Relaxed crystal structures

ZrPd8 (I4/mmm), relaxed in r2SCAN:
{"group": "I4/mmm", "cell": {"a": 8.375, "c": 3.957}, "sites": [["Zr", "2a", 0, 0, 0], ["Pd", "8h", 0.3333, 0.3333, 0], ["Pd", "8i", 0.3324, 0, 0]]}

Zr4Pd12H (P3m1), no spin, relaxed in r2SCAN:
{"group": "P3m1", "cell": {"a": 5.651, "c": 9.367}, "sites": [["Zr", "1a", 0, 0, 0], ["Zr", "1a", 0, 0, 0.5062], ["Zr", "1b", "1/3", "2/3", 0.2605], ["Zr", "1c", "2/3", "1/3", 0.7496], ["Pd", "3d", 0.4982, 0.5018, 0.004], ["Pd", "3d", 0.5001, 0.4999, 0.5052], ["Pd", "3d", 0.8329, 0.1671, 0.2558], ["Pd", "3d", 0.1694, 0.8306, 0.7548], ["H", "1c", "2/3", "1/3", 0.102]]}

Zr7Pd13 (C2/m), relaxed in r2SCAN:
{"group": "C2/m", "cell": {"a": 9.287, "b": 3.533, "c": 21.176, "beta": 94.5}, "sites": [["Zr", "2a", 0, 0, 0], ["Zr", "4i", 0.8956, 0, 0.1485], ["Zr", "4i", 0.7906, 0, 0.2966], ["Zr", "4i", 0.6777, 0, 0.4418], ["Pd", "2c", 0, 0, 0.5], ["Pd", "4i", 0.3024, 0, 0.05], ["Pd", "4i", 0.5938, 0, 0.0987], ["Pd", "4i", 0.1974, 0, 0.1992], ["Pd", "4i", 0.4884, 0, 0.2479], ["Pd", "4i", 0.0893, 0, 0.3481], ["Pd", "4i", 0.3807, 0, 0.4018]]}

Zr7Pd13 (C2/m), relaxed in BEEF-vdW:
{"group": "C2/m", "cell": {"a": 9.402, "b": 3.57, "c": 21.431, "beta": 94.44}, "sites": [["Zr", "2a", 0, 0, 0], ["Zr", "4i", 0.8958, 0, 0.1486], ["Zr", "4i", 0.7919, 0, 0.2969], ["Zr", "4i", 0.6809, 0, 0.4422], ["Pd", "2c", 0, 0, 0.5], ["Pd", "4i", 0.3028, 0, 0.0502], ["Pd", "4i", 0.5934, 0, 0.0986], ["Pd", "4i", 0.1983, 0, 0.1995], ["Pd", "4i", 0.4886, 0, 0.2477], ["Pd", "4i", 0.0918, 0, 0.348], ["Pd", "4i", 0.3825, 0, 0.4011]]}

ZrPd2 (C2/m), no spin, relaxed in r2SCAN:
{"group": "C2/m", "cell": {"a": 13.449, "b": 3.433, "c": 15.402, "beta": 118.77}, "sites": [["Zr", "4i", 0.9462, 0, 0.0815], ["Zr", "4i", 0.8425, 0, 0.2473], ["Zr", "4i", 0.7273, 0, 0.3998], ["Pd", "4i", 0.3974, 0, 0.4163], ["Pd", "4i", 0.505, 0, 0.2482], ["Pd", "4i", 0.611, 0, 0.0802], ["Pd", "4i", 0.2836, 0, 0.0855], ["Pd", "4i", 0.1773, 0, 0.2462], ["Pd", "4i", 0.0772, 0, 0.4221]]}

Zr6Pd11 (C2/m), relaxed in r2SCAN:
{"group": "C2/m", "cell": {"a": 9.284, "b": 3.529, "c": 18.016, "beta": 91.46}, "sites": [["Zr", "4i", 0.9383, 0, 0.0871], ["Zr", "4i", 0.8154, 0, 0.2611], ["Zr", "4i", 0.6849, 0, 0.4315], ["Pd", "2c", 0, 0, 0.5], ["Pd", "4i", 0.6426, 0, 0.0289], ["Pd", "4i", 0.234, 0, 0.1467], ["Pd", "4i", 0.5191, 0, 0.2039], ["Pd", "4i", 0.108, 0, 0.3215], ["Pd", "4i", 0.3928, 0, 0.3847]]}

Zr7Pd13 (P-1), no spin, relaxed in r2SCAN:
{"group": "P-1", "cell": {"a": 4.978, "b": 8.087, "c": 9.904, "alpha": 78.62, "beta": 96.23, "gamma": 117.96}, "sites": [["Zr", "1a", 0, 0, 0], ["Zr", "2i", 0.0607, 0.392, 0.1463], ["Zr", "2i", 0.1383, 0.7851, 0.3001], ["Zr", "2i", 0.2152, 0.2126, 0.4431], ["Pd", "2i", 0.1632, 0.6115, 0.595], ["Pd", "2i", 0.2133, 0.0099, 0.7358], ["Pd", "2i", 0.2802, 0.4048, 0.8978], ["Pd", "2i", 0.3551, 0.7962, 0.0548], ["Pd", "2i", 0.4171, 0.1835, 0.2069], ["Pd", "2i", 0.4802, 0.5896, 0.3478], ["Pd", "1f", 0.5, 0, 0.5]]}

ZrPd9H (Amm2), no spin, relaxed in r2SCAN:
{"group": "Amm2", "cell": {"a": 3.968, "b": 3.952, "c": 19.972}, "sites": [["Zr", "2a", 0, 0, 0], ["Pd", "2a", 0, 0, 0.2013], ["Pd", "2a", 0, 0, 0.4011], ["Pd", "2a", 0, 0, 0.599], ["Pd", "2a", 0, 0, 0.8017], ["Pd", "2b", 0.5, 0, 0.098], ["Pd", "2b", 0.5, 0, 0.3034], ["Pd", "2b", 0.5, 0, 0.5002], ["Pd", "2b", 0.5, 0, 0.6994], ["Pd", "2b", 0.5, 0, 0.902], ["H", "2b", 0.5, 0, 0.2103]]}

Zr3Pd7 (Pmmm), no spin, relaxed in r2SCAN:
{"group": "Pmmm", "cell": {"a": 4.04, "b": 3.987, "c": 20.411}, "sites": [["Zr", "1a", 0, 0, 0], ["Zr", "2s", 0.5, 0, 0.11], ["Zr", "2s", 0.5, 0, 0.3038], ["Zr", "1d", 0.5, 0, 0.5], ["Pd", "1f", 0.5, 0.5, 0], ["Pd", "2r", 0, 0.5, 0.1071], ["Pd", "2q", 0, 0, 0.2075], ["Pd", "2t", 0.5, 0.5, 0.2089], ["Pd", "2r", 0, 0.5, 0.3056], ["Pd", "2q", 0, 0, 0.4027], ["Pd", "2t", 0.5, 0.5, 0.4027], ["Pd", "1g", 0, 0.5, 0.5]]}

Zr7Pd13 (P4/mmm), relaxed in r2SCAN:
{"group": "P4/mmm", "cell": {"a": 3.453, "c": 29.066}, "sites": [["Pd", "1a", 0, 0, 0], ["Zr", "2h", 0.5, 0.5, 0.0565], ["Pd", "2g", 0, 0, 0.1002], ["Pd", "2h", 0.5, 0.5, 0.1528], ["Zr", "2g", 0, 0, 0.2025], ["Pd", "2h", 0.5, 0.5, 0.2501], ["Pd", "2g", 0, 0, 0.3025], ["Zr", "2h", 0.5, 0.5, 0.351], ["Pd", "2g", 0, 0, 0.3994], ["Pd", "2h", 0.5, 0.5, 0.4516], ["Zr", "1b", 0, 0, 0.5]]}
